Relaxed structures: Mg2Rh5AlB2

In Mg2Rh5AlB2, one B atom in 8 was replaced by C, N or Ga. All runs used one cell of 40 atoms, in which the atoms and the lattice relaxed.

Mg2Rh5AlB2 (P4/mbm), relaxed in PBEsol:
{"group": "P4/mbm", "cell": {"a": 9.299, "c": 2.895}, "sites": [["Al", "2a", 0, 0, 0], ["B", "4g", 0.1262, 0.3738, 0], ["Mg", "4g", 0.1763, 0.6763, 0], ["Rh", "2c", 0, 0.5, 0.5], ["Rh", "8j", 0.0703, 0.215, 0.5]]}

C substituting for B in Mg2Rh5AlB2 (P4/mbm), 1 in 8, relaxed in r2SCAN:
{"group": "Amm2", "cell": {"a": 5.803, "b": 13.195, "c": 13.179}, "sites": [["Al", "4d", 0, 0.2494, 0.2495], ["Al", "4e", 0.5, 0.2495, 0.7503], ["B", "2a", 0, 0, 0.1276], ["B", "2b", 0.5, 0, 0.1244], ["B", "2b", 0.5, 0, 0.8745], ["B", "4d", 0, 0.1258, 0.4998], ["B", "4e", 0.5, 0.1263, 0.4996], ["C", "2a", 0, 0, 0.8731], ["Mg", "2a", 0, 0, 0.3234], ["Mg", "2a", 0, 0, 0.6739], ["Mg", "2b", 0.5, 0, 0.323], ["Mg", "2b", 0.5, 0, 0.676], ["Mg", "4d", 0, 0.1784, 0.0036], ["Mg", "4e", 0.5, 0.176, 0.0004], ["Rh", "4c", 0.2459, 0, 0.9987], ["Rh", "4c", 0.2505, 0, 0.499], ["Rh", "8f", 0.2462, 0.1054, 0.8225], ["Rh", "8f", 0.2498, 0.1785, 0.393], ["Rh", "8f", 0.2504, 0.1769, 0.6075], ["Rh", "8f", 0.2507, 0.1071, 0.1776]]}

C substituting for B in Mg2Rh5AlB2 (P4/mbm), 1 in 8, relaxed in PBEsol:
{"group": "Amm2", "cell": {"a": 5.777, "b": 13.159, "c": 13.145}, "sites": [["Al", "4d", 0, 0.2494, 0.2496], ["Al", "4e", 0.5, 0.2493, 0.7503], ["B", "2a", 0, 0, 0.1276], ["B", "2b", 0.5, 0, 0.1244], ["B", "2b", 0.5, 0, 0.8748], ["B", "4d", 0, 0.1257, 0.4998], ["B", "4e", 0.5, 0.1262, 0.4997], ["C", "2a", 0, 0, 0.8736], ["Mg", "2a", 0, 0, 0.3234], ["Mg", "2a", 0, 0, 0.674], ["Mg", "2b", 0.5, 0, 0.323], ["Mg", "2b", 0.5, 0, 0.6761], ["Mg", "4d", 0, 0.1784, 0.0031], ["Mg", "4e", 0.5, 0.176, 0.0002], ["Rh", "4c", 0.2452, 0, 0.9987], ["Rh", "4c", 0.2505, 0, 0.499], ["Rh", "8f", 0.2457, 0.1054, 0.8227], ["Rh", "8f", 0.2498, 0.1783, 0.3927], ["Rh", "8f", 0.2504, 0.1768, 0.6077], ["Rh", "8f", 0.2508, 0.1073, 0.1774]]}

N substituting for B in Mg2Rh5AlB2 (P4/mbm), 1 in 8, relaxed in r2SCAN:
{"group": "Amm2", "cell": {"a": 5.807, "b": 13.206, "c": 13.179}, "sites": [["Al", "4d", 0, 0.2489, 0.249], ["Al", "4e", 0.5, 0.2488, 0.7505], ["B", "2a", 0, 0, 0.1291], ["B", "2b", 0.5, 0, 0.1223], ["B", "2b", 0.5, 0, 0.874], ["B", "4d", 0, 0.1255, 0.4995], ["B", "4e", 0.5, 0.1264, 0.4992], ["Mg", "2a", 0, 0, 0.3235], ["Mg", "2a", 0, 0, 0.6721], ["Mg", "2b", 0.5, 0, 0.3226], ["Mg", "2b", 0.5, 0, 0.6749], ["Mg", "4d", 0, 0.1799, 0.0065], ["Mg", "4e", 0.5, 0.1767, 0.0014], ["N", "2a", 0, 0, 0.873], ["Rh", "4c", 0.2473, 0, 0.9983], ["Rh", "4c", 0.2508, 0, 0.4983], ["Rh", "8f", 0.2485, 0.1052, 0.8224], ["Rh", "8f", 0.2494, 0.1787, 0.393], ["Rh", "8f", 0.2506, 0.1762, 0.6076], ["Rh", "8f", 0.251, 0.1071, 0.1778]]}

N substituting for B in Mg2Rh5AlB2 (P4/mbm), 1 in 8, relaxed in PBEsol:
{"group": "Amm2", "cell": {"a": 5.779, "b": 13.169, "c": 13.145}, "sites": [["Al", "4d", 0, 0.2489, 0.2491], ["Al", "4e", 0.5, 0.2488, 0.7506], ["B", "2a", 0, 0, 0.1291], ["B", "2b", 0.5, 0, 0.1224], ["B", "2b", 0.5, 0, 0.8745], ["B", "4d", 0, 0.1254, 0.4996], ["B", "4e", 0.5, 0.1262, 0.4993], ["Mg", "2a", 0, 0, 0.3235], ["Mg", "2a", 0, 0, 0.6721], ["Mg", "2b", 0.5, 0, 0.3226], ["Mg", "2b", 0.5, 0, 0.6751], ["Mg", "4d", 0, 0.1798, 0.0057], ["Mg", "4e", 0.5, 0.1765, 0.0011], ["N", "2a", 0, 0, 0.8735], ["Rh", "4c", 0.2461, 0, 0.9984], ["Rh", "4c", 0.2508, 0, 0.4984], ["Rh", "8f", 0.2476, 0.1052, 0.8226], ["Rh", "8f", 0.2494, 0.1785, 0.3928], ["Rh", "8f", 0.2506, 0.1761, 0.6077], ["Rh", "8f", 0.2511, 0.1072, 0.1776]]}

Ga substituting for B in Mg2Rh5AlB2 (P4/mbm), 1 in 8, relaxed in r2SCAN:
{"group": "Amm2", "cell": {"a": 5.895, "b": 13.271, "c": 13.242}, "sites": [["Al", "4d", 0, 0.2497, 0.25], ["Al", "4e", 0.5, 0.2436, 0.2467], ["B", "2a", 0, 0, 0.125], ["B", "2b", 0.5, 0, 0.1326], ["B", "2b", 0.5, 0, 0.8729], ["B", "4d", 0, 0.1266, 0.4996], ["B", "4e", 0.5, 0.1261, 0.5001], ["Ga", "2a", 0, 0, 0.8733], ["Mg", "2a", 0, 0, 0.3253], ["Mg", "2a", 0, 0, 0.6712], ["Mg", "2b", 0.5, 0, 0.3254], ["Mg", "2b", 0.5, 0, 0.6738], ["Mg", "4d", 0, 0.1766, 0.0014], ["Mg", "4e", 0.5, 0.1793, 0.0019], ["Rh", "4c", 0.2503, 0, 0.5004], ["Rh", "4c", 0.269, 0, 0.0054], ["Rh", "8f", 0.2471, 0.1061, 0.1798], ["Rh", "8f", 0.2496, 0.1781, 0.6062], ["Rh", "8f", 0.2497, 0.1762, 0.3932], ["Rh", "8f", 0.2703, 0.1157, 0.8182]]}

Ga substituting for B in Mg2Rh5AlB2 (P4/mbm), 1 in 8, relaxed in PBEsol:
{"group": "Amm2", "cell": {"a": 5.874, "b": 13.236, "c": 13.2}, "sites": [["Al", "4d", 0, 0.2498, 0.2501], ["Al", "4e", 0.5, 0.2432, 0.2465], ["B", "2a", 0, 0, 0.1242], ["B", "2b", 0.5, 0, 0.1327], ["B", "2b", 0.5, 0, 0.8729], ["B", "4d", 0, 0.1263, 0.4997], ["B", "4e", 0.5, 0.1259, 0.5001], ["Ga", "2a", 0, 0, 0.8731], ["Mg", "2a", 0, 0, 0.3253], ["Mg", "2a", 0, 0, 0.6715], ["Mg", "2b", 0.5, 0, 0.3253], ["Mg", "2b", 0.5, 0, 0.6739], ["Mg", "4d", 0, 0.1766, 0.0011], ["Mg", "4e", 0.5, 0.1794, 0.0021], ["Rh", "4c", 0.2504, 0, 0.5004], ["Rh", "4c", 0.2696, 0, 0.0054], ["Rh", "8f", 0.2466, 0.1062, 0.1795], ["Rh", "8f", 0.2495, 0.1778, 0.6065], ["Rh", "8f", 0.2497, 0.1761, 0.3931], ["Rh", "8f", 0.2708, 0.1161, 0.8185]]}
